Relaxed structures from a DFT study of these cases:
- bis(ethylbenzene)molybdenum adsorbed on AlN(0001), with NH2 on three in four of the top Al atoms and NH3 on the rest
- the reaction Mo(PhEt)2 → Mo(PhEt)* + PhEt (Mo(PhEt)2 = bis(ethylbenzene)molybdenum) on AlN(0001), with NH2 on three in four of the top Al atoms and NH3 on the rest

They can include metastable forms and reference structures, such as a clean host or a free molecule. Learned potentials proposed many of the starting structures, and made any amorphous part.

A slab (Al48C16H56MoN60), relaxed in r2SCAN+rVV10 with the first 57 atoms held:
181
Lattice="10.7517 0 0 -5.3759 9.3113 0 0 0 35" pbc="T T F"
H 1.787 0.009 6
H -0.886 1.552 6
H 1.786 3.095 6
H 7.163 3.113 6
H 4.49 4.656 6
H 1.787 6.216 6
H 7.163 6.199 6
H -0.885 7.759 6
H 1.787 9.303 6
N 7.169 0.002 7.022
N 4.48 1.552 7.023
N 9.854 1.552 7.022
N 1.793 3.106 7.022
N 7.169 3.103 7.022
N -0.896 4.656 7.023
N 4.478 4.656 7.022
N -3.583 6.209 7.023
N 1.793 6.206 7.022
N -0.897 7.76 7.023
N 4.48 7.759 7.023
N -3.583 9.31 7.023
Al 3.621 0.063 7.587
Al 0.896 1.552 7.617
Al 6.199 1.552 7.587
Al 3.62 3.04 7.587
Al -1.755 3.167 7.587
Al 0.823 4.656 7.587
Al 6.272 4.656 7.617
Al -1.755 6.144 7.587
Al 3.62 6.271 7.587
Al 0.896 7.76 7.617
Al 6.199 7.759 7.587
Al 3.621 9.248 7.587
N 3.584 0 9.482
N 8.96 0 9.482
N 0.896 1.552 9.482
N 6.272 1.552 9.482
N -1.792 3.104 9.482
N 3.584 3.104 9.482
N 0.896 4.656 9.482
N 6.272 4.656 9.482
N -1.792 6.208 9.482
N 3.584 6.208 9.482
N -4.48 7.759 9.482
N 0.896 7.759 9.482
Al 1.792 0 10.07
Al 7.168 0 10.07
Al -0.896 1.552 10.07
Al 4.48 1.552 10.07
Al 1.792 3.104 10.07
Al 7.168 3.104 10.07
Al -0.896 4.656 10.07
Al 4.48 4.656 10.07
Al -3.584 6.208 10.07
Al 1.792 6.208 10.07
Al -0.896 7.759 10.07
Al 4.48 7.759 10.07
N 1.791 0.007 11.945
N 7.163 6.203 11.946
N -0.889 7.756 11.946
N -0.892 1.549 11.952
N 4.481 1.554 11.959
N 1.787 3.103 11.951
N 7.169 3.109 11.951
N -0.894 4.655 11.958
N 4.484 4.652 11.95
N 1.794 6.212 11.951
N 4.478 7.759 11.958
N 1.788 9.309 11.951
Al 8.953 0.004 12.566
Al 0.896 1.554 12.582
Al 6.28 1.555 12.565
Al 3.575 3.109 12.565
Al 8.961 3.098 12.566
Al 0.903 4.661 12.568
Al 6.271 4.654 12.584
Al -1.798 6.211 12.555
Al 3.586 6.198 12.566
Al -4.472 7.762 12.552
Al 0.898 7.759 12.582
Al -1.793 9.303 12.552
N 6.278 1.563 14.449
N -1.782 3.096 14.45
N 3.564 3.102 14.45
N -1.804 6.212 14.43
N 3.598 6.193 14.45
N -4.468 7.768 14.427
N -1.79 9.297 14.426
N 3.571 9.308 14.45
N 0.897 1.553 14.462
N 0.902 4.674 14.453
N 6.271 4.654 14.464
N 0.897 7.758 14.462
Al 4.475 1.546 14.955
Al -0.899 4.664 14.973
Al 4.491 7.758 14.962
Al 1.801 0.004 15.065
Al 7.154 0.003 15.091
Al 9.859 1.539 15.086
Al 1.769 3.11 15.088
Al 7.182 3.111 15.088
Al 4.485 4.633 15.088
Al 1.81 6.224 15.083
Al 7.16 6.214 15.067
Al -0.896 7.749 15.067
N 1.876 0.094 16.93
N 6.999 0.06 16.937
N 9.882 1.386 16.928
N 4.414 1.461 16.877
N 1.583 3.16 16.931
N 7.278 3.225 16.932
N 4.527 4.449 16.933
N -0.941 4.747 16.904
N 7.035 6.238 16.928
N 1.955 6.357 16.924
N -0.853 7.632 16.928
N 4.577 7.755 16.889
H 3.508 1.015 17.144
H 5.201 0.873 17.182
H -1.841 4.357 17.212
H -0.87 5.751 17.179
H 5.41 7.196 17.174
H 3.7 7.359 17.242
H 4.679 8.731 17.198
H 1.03 0.565 17.25
H 4.506 2.403 17.265
H -0.168 4.187 17.274
H 7.052 5.272 17.251
H -0.031 8.131 17.265
H 7.179 0.931 17.415
H 9.035 1.126 17.41
H 6.408 3.382 17.426
H 1.784 4.028 17.407
H 3.681 4.164 17.407
H 2.595 5.728 17.388
H -2.936 6.665 17.411
H -1.624 8.079 17.408
H -3.537 8.506 17.397
H -0.359 2.077 17.464
H 1.886 2.391 17.514
H 7.907 2.658 17.479
H 5.024 5.106 17.519
H 1.141 6.494 17.51
H 1.972 8.599 17.492
H 6.013 2.058 19.067
H 9.677 0.055 19.284
H 4.025 0.452 19.313
H 2.837 7.234 19.251
H 5.518 7.262 19.907
C 5.654 1.737 20.038
H -4.168 8.672 19.967
C 4.549 0.852 20.173
C 2.525 7.514 20.25
H 0.862 6.11 20.259
C 4.488 9.129 20.336
C 5.707 8.206 20.425
H 10.08 0.769 20.83
C 1.406 6.85 20.834
Mo 1.065 9.11 20.758
C 3.256 8.524 20.948
H 7.247 2.706 21.121
C 6.368 2.08 21.229
C 4.272 0.389 21.488
H 5.944 7.971 21.465
H -1.871 8.946 21.609
H 6.155 4.851 21.986
C 0.891 7.327 22.057
C 2.746 8.96 22.198
C 5.579 2.18 22.467
H -0.024 6.914 22.461
C 4.544 1.319 22.589
H 8.605 0.474 22.708
H 4.535 4.762 22.674
C 1.552 8.403 22.744
C 5.597 4.659 22.904
H 3.889 1.337 23.455
C 5.9 3.259 23.452
H 5.866 5.429 23.629
H 6.964 3.205 23.715
H 1.141 8.797 23.664
H 5.336 3.091 24.373

A slab (Al48C8H46MoN60), relaxed in r2SCAN+rVV10 with the first 57 atoms held:
163
Lattice="10.7517 0 0 -5.3759 9.3113 0 0 0 35" pbc="T T F"
H 1.787 0.009 6
H -0.886 1.552 6
H 1.786 3.095 6
H 7.163 3.113 6
H 4.49 4.656 6
H 1.787 6.216 6
H 7.163 6.199 6
H -0.885 7.759 6
H 1.787 9.303 6
N 7.169 0.002 7.022
N 4.48 1.552 7.023
N 9.854 1.552 7.022
N 1.793 3.106 7.022
N 7.169 3.103 7.022
N -0.896 4.656 7.023
N 4.478 4.656 7.022
N -3.583 6.209 7.023
N 1.793 6.206 7.022
N -0.897 7.76 7.023
N 4.48 7.759 7.023
N -3.583 9.31 7.023
Al 3.621 0.063 7.587
Al 0.896 1.552 7.617
Al 6.199 1.552 7.587
Al 3.62 3.041 7.587
Al -1.755 3.167 7.587
Al 0.823 4.656 7.587
Al 6.272 4.656 7.617
Al -1.755 6.144 7.587
Al 3.62 6.271 7.587
Al 0.896 7.76 7.617
Al 6.199 7.759 7.587
Al 3.621 9.248 7.587
N 3.584 0 9.482
N 8.96 0 9.482
N 0.896 1.552 9.482
N 6.272 1.552 9.482
N -1.792 3.104 9.482
N 3.584 3.104 9.482
N 0.896 4.656 9.482
N 6.272 4.656 9.482
N -1.792 6.207 9.482
N 3.584 6.207 9.482
N -4.48 7.759 9.482
N 0.896 7.759 9.482
Al 1.792 0 10.07
Al 7.168 0 10.07
Al -0.896 1.552 10.07
Al 4.48 1.552 10.07
Al 1.792 3.104 10.07
Al 7.168 3.104 10.07
Al -0.896 4.656 10.07
Al 4.48 4.656 10.07
Al -3.584 6.207 10.07
Al 1.792 6.207 10.07
Al -0.896 7.759 10.07
Al 4.48 7.759 10.07
N 1.789 0.004 11.963
N 7.165 -0.001 11.963
N -0.893 1.553 11.96
N 4.482 1.557 11.972
N 1.79 3.102 11.961
N 7.168 3.106 11.968
N -0.894 4.653 11.97
N 4.484 4.655 11.966
N 1.79 6.209 11.961
N 7.164 6.2 11.963
N -0.89 7.759 11.964
N 4.476 7.76 11.971
Al 3.584 0.001 12.542
Al -1.794 6.206 12.544
Al -4.478 7.756 12.542
Al 8.956 0.009 12.554
Al 0.893 1.557 12.568
Al 6.279 1.553 12.562
Al 3.577 3.11 12.559
Al 8.961 3.098 12.563
Al 0.902 4.656 12.56
Al 6.271 4.65 12.577
Al 3.578 6.201 12.557
Al 0.903 7.758 12.569
N 3.584 0.005 14.438
N -1.795 6.208 14.437
N 6.271 7.753 14.437
N 8.956 0.005 14.451
N 0.892 1.552 14.451
N 6.275 1.551 14.465
N -1.784 3.1 14.462
N 3.573 3.108 14.458
N 6.272 4.649 14.472
N 0.901 4.654 14.455
N 3.58 6.203 14.454
N 0.904 7.758 14.456
Al 4.482 7.76 14.944
Al 4.472 1.552 14.965
Al -0.892 4.666 14.974
Al -3.577 6.213 15.047
Al -0.902 7.759 15.017
Al -3.583 9.301 15.018
Al -0.889 1.542 15.076
Al 1.78 3.094 15.076
Al 7.177 3.107 15.076
Al 4.482 4.654 15.063
Al 1.784 6.205 15.083
Al 1.791 9.302 15.067
N 9.884 1.396 16.924
N 4.593 1.67 16.938
N 1.657 3.092 16.942
N 7.313 3.145 16.933
N 4.471 4.522 16.937
N -0.952 4.629 16.929
N 1.68 6.113 16.923
N -3.568 6.253 16.924
N 4.364 7.705 16.903
N -0.933 7.784 16.884
N 1.875 9.173 16.941
N -3.561 9.25 16.889
H 4.458 2.695 17.138
H 3.502 8.254 17.128
H 0.877 0.238 17.175
H 2.354 0.744 17.182
H 5.567 1.463 17.162
H -1.778 4.06 17.175
H 4.178 6.74 17.173
H -0.183 7.156 17.189
H -0.599 8.688 17.193
H 7.965 2.48 17.333
H -0.089 4.166 17.251
H 7.395 5.322 17.276
H 6.244 6.416 17.261
H 9.211 0.821 17.405
H 1.303 2.247 17.365
H 3.649 4.896 17.4
H 1.549 5.208 17.353
H -1.068 5.513 17.433
H 1.248 8.532 17.404
H 7.313 0.686 17.523
H 2.457 3.371 17.493
H 5.276 4.801 17.478
H 5.139 8.047 17.474
H 4.027 1.115 17.589
H -0.551 2.103 17.569
H 6.562 3.299 17.589
H 2.038 6.751 17.616
Mo -2.654 7.766 18.384
H 4.667 6.174 19.227
H 4.805 8.72 19.741
H -0.092 7.76 19.882
H 1.568 0.68 19.969
H 4.087 0.668 20.033
C -1.174 7.786 19.996
C -3.275 9.043 20.046
C -1.845 9.047 20.021
H -1.368 5.606 20.121
H 6.882 5.667 20.113
C -3.32 6.605 20.126
C -1.892 6.556 20.094
C 4.442 6.638 20.191
H 3.365 6.815 20.242
C -4.043 7.839 20.152
C 5.221 7.932 20.386
H 4.691 5.906 20.961
H 5.042 8.282 21.412

A slab (Al48C8H46MoN60), relaxed in r2SCAN+rVV10 with the first 57 atoms held:
163
Lattice="10.7517 0 0 -5.3759 9.3113 0 0 0 35" pbc="T T F"
H 1.787 0.009 6
H -0.886 1.552 6
H 1.786 3.095 6
H 7.163 3.113 6
H 4.49 4.656 6
H 1.787 6.216 6
H 7.163 6.199 6
H -0.885 7.759 6
H 1.787 9.303 6
N 7.169 0.002 7.022
N 4.48 1.552 7.023
N 9.854 1.552 7.022
N 1.793 3.106 7.022
N 7.169 3.103 7.022
N -0.896 4.656 7.023
N 4.478 4.656 7.022
N -3.583 6.209 7.023
N 1.793 6.206 7.022
N -0.897 7.76 7.023
N 4.48 7.759 7.023
N -3.583 9.31 7.023
Al 3.621 0.063 7.587
Al 0.896 1.552 7.617
Al 6.199 1.552 7.587
Al 3.62 3.04 7.587
Al -1.755 3.167 7.587
Al 0.823 4.656 7.587
Al 6.272 4.656 7.617
Al -1.755 6.144 7.587
Al 3.62 6.271 7.587
Al 0.896 7.76 7.617
Al 6.199 7.759 7.587
Al 3.621 9.248 7.587
N 3.584 0 9.482
N 8.96 0 9.482
N 0.896 1.552 9.482
N 6.272 1.552 9.482
N -1.792 3.104 9.482
N 3.584 3.104 9.482
N 0.896 4.656 9.482
N 6.272 4.656 9.482
N -1.792 6.208 9.482
N 3.584 6.208 9.482
N -4.48 7.759 9.482
N 0.896 7.759 9.482
Al 1.792 0 10.07
Al 7.168 0 10.07
Al -0.896 1.552 10.07
Al 4.48 1.552 10.07
Al 1.792 3.104 10.07
Al 7.168 3.104 10.07
Al -0.896 4.656 10.07
Al 4.48 4.656 10.07
Al -3.584 6.208 10.07
Al 1.792 6.208 10.07
Al -0.896 7.759 10.07
Al 4.48 7.759 10.07
N 1.79 0.003 11.962
N 7.166 -0.001 11.963
N -0.893 1.552 11.961
N 4.482 1.557 11.973
N 1.79 3.101 11.961
N 7.168 3.105 11.966
N -0.894 4.653 11.968
N 4.483 4.656 11.965
N 1.791 6.21 11.961
N 7.164 6.201 11.963
N -0.89 7.761 11.965
N 4.476 7.759 11.971
Al 3.582 0.002 12.545
Al -1.792 6.207 12.541
Al -4.479 7.758 12.544
Al 8.956 0.008 12.555
Al 0.894 1.555 12.569
Al 6.279 1.552 12.561
Al 3.577 3.111 12.559
Al 8.961 3.099 12.56
Al 6.27 4.649 12.574
Al 0.902 4.656 12.558
Al 3.578 6.201 12.558
Al 0.903 7.759 12.569
N 3.581 0.006 14.443
N -1.793 6.208 14.433
N 6.27 7.756 14.44
N 8.956 0.004 14.452
N 0.895 1.55 14.453
N 6.275 1.55 14.465
N -1.785 3.101 14.457
N 3.575 3.11 14.459
N 6.271 4.647 14.468
N 0.901 4.654 14.452
N 3.58 6.203 14.456
N 0.903 7.758 14.456
Al 4.472 1.554 14.966
Al -0.892 4.666 14.972
Al -3.577 6.212 15.034
Al -0.903 7.759 15.015
Al 4.481 7.76 14.951
Al -3.584 9.301 15.036
Al -0.889 1.544 15.069
Al 1.781 3.096 15.071
Al 7.178 3.106 15.073
Al 4.484 4.655 15.066
Al 1.782 6.204 15.081
Al 1.791 9.301 15.068
N 9.876 1.4 16.91
N 4.595 1.68 16.941
N 1.654 3.089 16.935
N 7.309 3.143 16.931
N 4.464 4.528 16.943
N -0.953 4.623 16.925
N 1.678 6.109 16.921
N -3.567 6.238 16.906
N 4.363 7.691 16.916
N -0.937 7.791 16.883
N -3.569 9.232 16.914
N 1.876 9.171 16.942
H 4.464 2.708 17.134
H 3.503 8.242 17.141
H 0.87 0.229 17.195
H 2.357 0.709 17.231
H 5.568 1.47 17.168
H -1.777 4.051 17.169
H -0.09 4.159 17.245
H 7.39 5.301 17.246
H 6.245 6.403 17.24
H 4.176 6.723 17.178
H -0.186 7.167 17.191
H -0.607 8.699 17.183
H 1.298 2.235 17.337
H 7.962 2.482 17.336
H 9.209 0.817 17.388
H 3.627 4.892 17.387
H 1.537 5.208 17.355
H -1.074 5.504 17.437
H 1.239 8.54 17.406
H 7.322 0.684 17.522
H 2.452 3.355 17.496
H 5.255 4.815 17.503
H 5.142 8.027 17.488
H 4.023 1.138 17.595
H -0.542 2.084 17.571
H 6.561 3.308 17.586
H 2.01 6.758 17.615
Mo -2.644 7.708 18.385
H 10.073 0.056 19.364
H 1.47 1.461 19.427
H -0.082 7.873 19.873
H 7.118 5.394 19.969
H -1.123 5.577 19.963
C -3.164 6.374 20.038
C -1.741 6.468 19.995
C -1.16 7.772 19.988
C -3.386 8.827 20.148
C -1.958 8.949 20.115
C -0.337 0.611 20.241
H 3.882 0.616 20.2
C 1.175 0.785 20.243
H -0.838 1.582 20.24
C -3.99 7.531 20.173
H 5.688 7.421 20.266
H 10.079 0.069 21.127
H 1.461 1.308 21.163

A slab (Al48H36N60), relaxed in r2SCAN+rVV10 with the first 57 atoms held:
144
Lattice="10.7517 0 0 -5.3759 9.3113 0 0 0 35" pbc="T T F"
H 1.787 0.009 6
H -0.886 1.552 6
H 1.786 3.095 6
H 7.163 3.113 6
H 4.49 4.656 6
H 1.787 6.216 6
H 7.163 6.199 6
H -0.885 7.759 6
H 1.787 9.303 6
N 7.169 0.002 7.022
N 4.48 1.552 7.023
N 9.854 1.552 7.022
N 1.793 3.106 7.022
N 7.169 3.103 7.022
N -0.896 4.656 7.023
N 4.478 4.656 7.022
N -3.583 6.209 7.023
N 1.793 6.206 7.022
N -0.897 7.76 7.023
N 4.48 7.759 7.023
N -3.583 9.31 7.023
Al 3.621 0.063 7.587
Al 0.896 1.552 7.617
Al 6.199 1.552 7.587
Al 3.62 3.04 7.587
Al -1.755 3.167 7.587
Al 0.823 4.656 7.587
Al 6.272 4.656 7.617
Al -1.755 6.144 7.587
Al 3.62 6.271 7.587
Al 0.896 7.76 7.617
Al 6.199 7.759 7.587
Al 3.621 9.248 7.587
N 3.584 0 9.482
N 8.96 0 9.482
N 0.896 1.552 9.482
N 6.272 1.552 9.482
N -1.792 3.104 9.482
N 3.584 3.104 9.482
N 0.896 4.656 9.482
N 6.272 4.656 9.482
N -1.792 6.208 9.482
N 3.584 6.208 9.482
N -4.48 7.759 9.482
N 0.896 7.759 9.482
Al 1.792 0 10.07
Al 7.168 0 10.07
Al -0.896 1.552 10.07
Al 4.48 1.552 10.07
Al 1.792 3.104 10.07
Al 7.168 3.104 10.07
Al -0.896 4.656 10.07
Al 4.48 4.656 10.07
Al -3.584 6.208 10.07
Al 1.792 6.208 10.07
Al -0.896 7.759 10.07
Al 4.48 7.759 10.07
N 4.48 4.655 11.945
N 1.79 6.212 11.949
N 7.168 6.203 11.945
N 1.791 9.305 11.948
N 1.789 0.005 11.953
N -0.891 1.552 11.952
N 4.476 1.552 11.951
N 1.791 3.098 11.953
N 7.167 3.104 11.956
N -0.893 4.658 11.957
N -0.893 7.764 11.951
N 4.481 7.761 11.959
Al 3.58 0.003 12.576
Al 8.956 0.007 12.567
Al 6.264 1.54 12.556
Al 0.897 1.551 12.592
Al -1.786 3.101 12.554
Al 3.584 3.103 12.574
Al 0.907 4.656 12.562
Al 6.264 4.661 12.562
Al -1.793 6.216 12.56
Al 3.582 6.203 12.558
Al -4.471 7.758 12.562
Al 0.895 7.76 12.579
N 6.267 1.542 14.433
N -1.789 3.109 14.446
N 0.907 4.66 14.444
N 6.262 4.652 14.437
N -1.791 6.214 14.442
N 3.583 6.209 14.438
N -4.469 7.741 14.442
N 3.577 0.002 14.454
N 8.956 0.007 14.452
N 0.891 1.553 14.475
N 3.584 3.11 14.452
N 0.897 7.761 14.457
Al 7.157 3.097 14.949
Al -0.889 4.667 14.975
Al 4.491 7.761 14.959
Al 7.161 0.004 15.084
Al -0.894 1.551 15.104
Al 4.472 1.557 15.075
Al 1.794 3.101 15.082
Al 4.473 4.664 15.077
Al 1.797 6.219 15.066
Al 7.177 6.189 15.079
Al -0.897 7.769 15.071
Al -3.585 9.307 15.101
N 7.186 0.127 16.928
N 9.789 1.493 16.946
N 4.576 1.697 16.937
N 1.658 3.129 16.947
N 7.084 3.097 16.882
N -0.773 4.72 16.918
N 4.522 4.816 16.916
N 7.259 6.002 16.915
N 1.863 6.322 16.931
N -0.886 7.693 16.938
N 4.403 7.784 16.901
N -3.639 9.296 16.946
H 6.191 2.628 17.16
H 7.119 4.082 17.186
H 0.086 4.193 17.185
H -0.716 5.722 17.183
H 3.507 7.334 17.174
H 4.448 8.759 17.219
H 0.886 0.422 17.287
H 1.718 2.193 17.341
H 3.781 2.236 17.258
H 7.869 2.568 17.259
H 1.049 6.789 17.314
H 5.17 7.259 17.308
H -1.697 8.148 17.349
H -0.099 8.238 17.28
H 6.447 0.657 17.371
H 4.414 0.795 17.373
H 8.943 1.119 17.369
H 2.424 3.639 17.376
H -1.573 4.334 17.4
H 3.802 5.349 17.381
H 1.874 5.428 17.405
H 6.389 5.81 17.403
H -3.636 8.368 17.355
H 4.729 4.015 17.495
H -2.817 6.454 17.513
H 1.989 8.623 17.497
H -0.426 2.066 17.579

A slab (Al48C16H56MoN60), relaxed in r2SCAN+rVV10 with the first 57 atoms held:
181
Lattice="10.7517 0 0 -5.3759 9.3113 0 0 0 35" pbc="T T F"
H 1.787 0.009 6
H -0.886 1.552 6
H 1.786 3.095 6
H 7.163 3.113 6
H 4.49 4.656 6
H 1.787 6.216 6
H 7.163 6.199 6
H -0.885 7.759 6
H 1.787 9.303 6
N 7.169 0.002 7.022
N 4.48 1.552 7.023
N 9.854 1.552 7.022
N 1.793 3.106 7.022
N 7.169 3.103 7.022
N -0.896 4.656 7.023
N 4.478 4.656 7.022
N -3.583 6.209 7.023
N 1.793 6.206 7.022
N -0.897 7.76 7.023
N 4.48 7.759 7.023
N -3.583 9.31 7.023
Al 3.621 0.063 7.587
Al 0.896 1.552 7.617
Al 6.199 1.552 7.587
Al 3.62 3.041 7.587
Al -1.755 3.167 7.587
Al 0.823 4.656 7.587
Al 6.272 4.656 7.617
Al -1.755 6.144 7.587
Al 3.62 6.271 7.587
Al 0.896 7.76 7.617
Al 6.199 7.759 7.587
Al 3.621 9.248 7.587
N 3.584 0 9.482
N 8.96 0 9.482
N 0.896 1.552 9.482
N 6.272 1.552 9.482
N -1.792 3.104 9.482
N 3.584 3.104 9.482
N 0.896 4.656 9.482
N 6.272 4.656 9.482
N -1.792 6.207 9.482
N 3.584 6.207 9.482
N -4.48 7.759 9.482
N 0.896 7.759 9.482
Al 1.792 0 10.07
Al 7.168 0 10.07
Al -0.896 1.552 10.07
Al 4.48 1.552 10.07
Al 1.792 3.104 10.07
Al 7.168 3.104 10.07
Al -0.896 4.656 10.07
Al 4.48 4.656 10.07
Al -3.584 6.207 10.07
Al 1.792 6.207 10.07
Al -0.896 7.759 10.07
Al 4.48 7.759 10.07
N 1.79 0.003 11.95
N -0.891 1.553 11.953
N 4.48 1.553 11.96
N 1.792 3.101 11.955
N 7.163 3.108 11.955
N -0.899 4.655 11.958
N 4.482 4.656 11.958
N 1.79 6.21 11.962
N 7.163 6.203 11.954
N -0.892 7.761 11.951
N 4.482 7.758 11.964
N 1.795 9.307 11.952
Al 8.963 0.006 12.565
Al 6.278 1.549 12.558
Al 0.898 1.55 12.575
Al 3.583 3.107 12.568
Al 8.954 3.098 12.559
Al 0.893 4.649 12.554
Al 6.269 4.656 12.586
Al -1.797 6.213 12.556
Al 3.587 6.203 12.562
Al -4.47 7.761 12.562
Al 0.895 7.767 12.57
Al -1.796 9.309 12.557
N 6.28 1.538 14.437
N 8.951 3.1 14.441
N 0.887 4.651 14.445
N -1.797 6.216 14.437
N -4.466 7.764 14.447
N -1.796 9.309 14.439
N 8.975 0.007 14.45
N 0.905 1.554 14.452
N 3.587 3.103 14.461
N 6.262 4.657 14.471
N 3.579 6.206 14.464
N 0.897 7.763 14.454
Al 4.493 1.54 14.982
Al -0.915 4.655 14.977
Al 1.783 6.212 14.993
Al 4.486 7.764 14.985
Al 1.795 0.01 15.079
Al -0.881 1.567 15.073
Al 1.799 3.099 15.073
Al 7.16 3.094 15.072
Al 4.48 4.647 15.105
Al 7.165 6.207 15.069
Al -0.897 7.765 15.065
Al 1.804 9.306 15.09
N 1.823 0.092 16.932
N 4.516 1.514 16.926
N -0.857 1.795 16.904
N 1.747 3.24 16.93
N 7.17 3.177 16.924
N -1.058 4.731 16.918
N 1.621 6.075 16.915
N 7.047 6.209 16.929
N -0.849 7.679 16.919
N 4.681 7.762 16.908
N 1.887 9.28 16.935
N 4.462 4.544 16.96
H 8.154 0.504 17.133
H 5.418 7.055 17.143
H 5.142 8.642 17.137
H 3.671 1.023 17.248
H 0.891 2.773 17.243
H -1.953 4.264 17.171
H 1.679 5.055 17.152
H -1.099 5.724 17.209
H 0.692 6.421 17.178
H 5.346 1.029 17.306
H 9.119 2.312 17.297
H 4.533 2.489 17.26
H 6.293 3.574 17.255
H 7.129 5.28 17.327
H 1.46 0.915 17.392
H 7.227 2.283 17.41
H -0.323 4.255 17.433
H 3.572 4.572 17.437
H -3.02 6.753 17.44
H -1.648 8.099 17.381
H -0.05 8.14 17.371
H 2.499 2.893 17.508
H 5.078 5.172 17.46
H 2.228 6.65 17.524
H 3.86 7.716 17.541
H -0.624 1.102 17.602
H -3.642 8.623 17.566
Mo 1.973 8.88 18.842
H 8.806 2.735 19.389
H 1.748 4.192 19.524
H 6.862 4.226 19.537
H 0.244 2.203 19.878
H 3.188 6.298 19.876
H 0.672 6.398 19.871
H 5.286 7.502 19.861
H 5.295 9.26 19.916
C -1.898 3.61 20.031
C 7.749 4.448 20.121
C 2.674 7.211 20.164
C 1.253 7.261 20.169
H 2.582 2.885 20.377
C 4.937 8.365 20.442
C 1.772 3.614 20.452
C 3.435 8.375 20.469
H -0.5 8.504 20.486
C 0.581 8.462 20.531
C 0.434 2.916 20.688
C 8.125 0.253 20.845
C -0.748 3.848 20.783
C 6.711 0.3 20.881
C -2.972 5.551 20.963
H 6.919 6.204 21.04
H 8.695 1.149 21.055
H 6.214 1.238 21.093
H 2.019 4.302 21.262
H 0.5 2.32 21.606
C -0.735 4.955 21.636
C -1.833 5.802 21.721
C 5.544 8.339 21.846
H -4.117 8.393 21.812
H 0.144 5.168 22.234
H -1.799 6.657 22.386
H 5.26 7.429 22.378
H 5.181 9.186 22.43
